Relaxed point defects in Sc6V24C25 (C2/m)

Each is one defect in a periodic cell, named by the atoms that it adds and removes. Nearby atoms may have rearranged, and its site needn't be the most stable one. Unless it was free, the lattice is the bulk crystal's, which may come from another functional.

One interstitial H atom (C25HSc6V24), relaxed in r2SCAN with the lattice free:
56
Lattice="6.5398 -4.4811 -0.016 2.0902 0 -9.7483 10.9895 0 9.7163" pbc="T T T"
C 4.607 -1.541 -8.711
C 6.863 -2.925 -7.694
V 4.722 -0.003 -7.173
C 2.833 -0.003 -6.67
V 7.226 -1.624 -6.22
C 5.2 -1.503 -5.834
V 9.723 -2.815 -5.434
C 7.613 -3 -4.874
V 5.739 -0.003 -4.474
V 5.503 -2.815 -4.313
C 10.027 -1.503 -3.914
V 8 -1.624 -3.527
V 1.229 -0.003 -3.45
C 12.424 -3.071 -3.033
C 5.884 -1.416 -3.017
V 10.329 -2.868 -2.399
V 3.789 -1.62 -2.383
C 8.363 -2.925 -2.053
Sc 6.261 -2.908 -1.517
Sc 12.801 -1.579 -1.533
V 6.081 -0.003 -1.543
C 10.619 -1.541 -1.036
C 4.24 -0.003 -1.049
Sc 2.197 -0.003 -0.515
V 15.143 -2.935 -0.406
V 8.603 -1.552 -0.39
C 13.108 -3.117 -0.015
C 6.568 -1.37 0.001
H 0.028 -0.003 0.017
V 11.073 -2.935 0.375
V 4.533 -1.552 0.391
Sc 10.939 -0.003 0.517
C 9.057 -2.946 1.021
C 8.896 -0.003 1.05
Sc 6.875 -2.908 1.518
Sc 13.415 -1.579 1.502
V 7.055 -0.003 1.544
C 11.312 -1.563 2.038
V 15.887 -2.868 2.368
V 9.347 -1.62 2.384
C 13.792 -3.071 3.002
C 7.252 -1.416 3.018
V 11.676 -2.864 3.512
V 11.907 -0.003 3.451
C 9.649 -2.985 3.899
V 14.172 -1.672 4.298
V 7.397 -0.003 4.475
C 12.063 -1.487 4.859
C 5.523 -0.003 4.875
V 9.953 -1.672 5.419
C 14.476 -2.985 5.819
V 12.45 -2.864 6.205
C 10.303 -0.003 6.671
V 8.414 -0.003 7.175
C 12.813 -1.563 7.679
C 15.069 -2.946 8.696
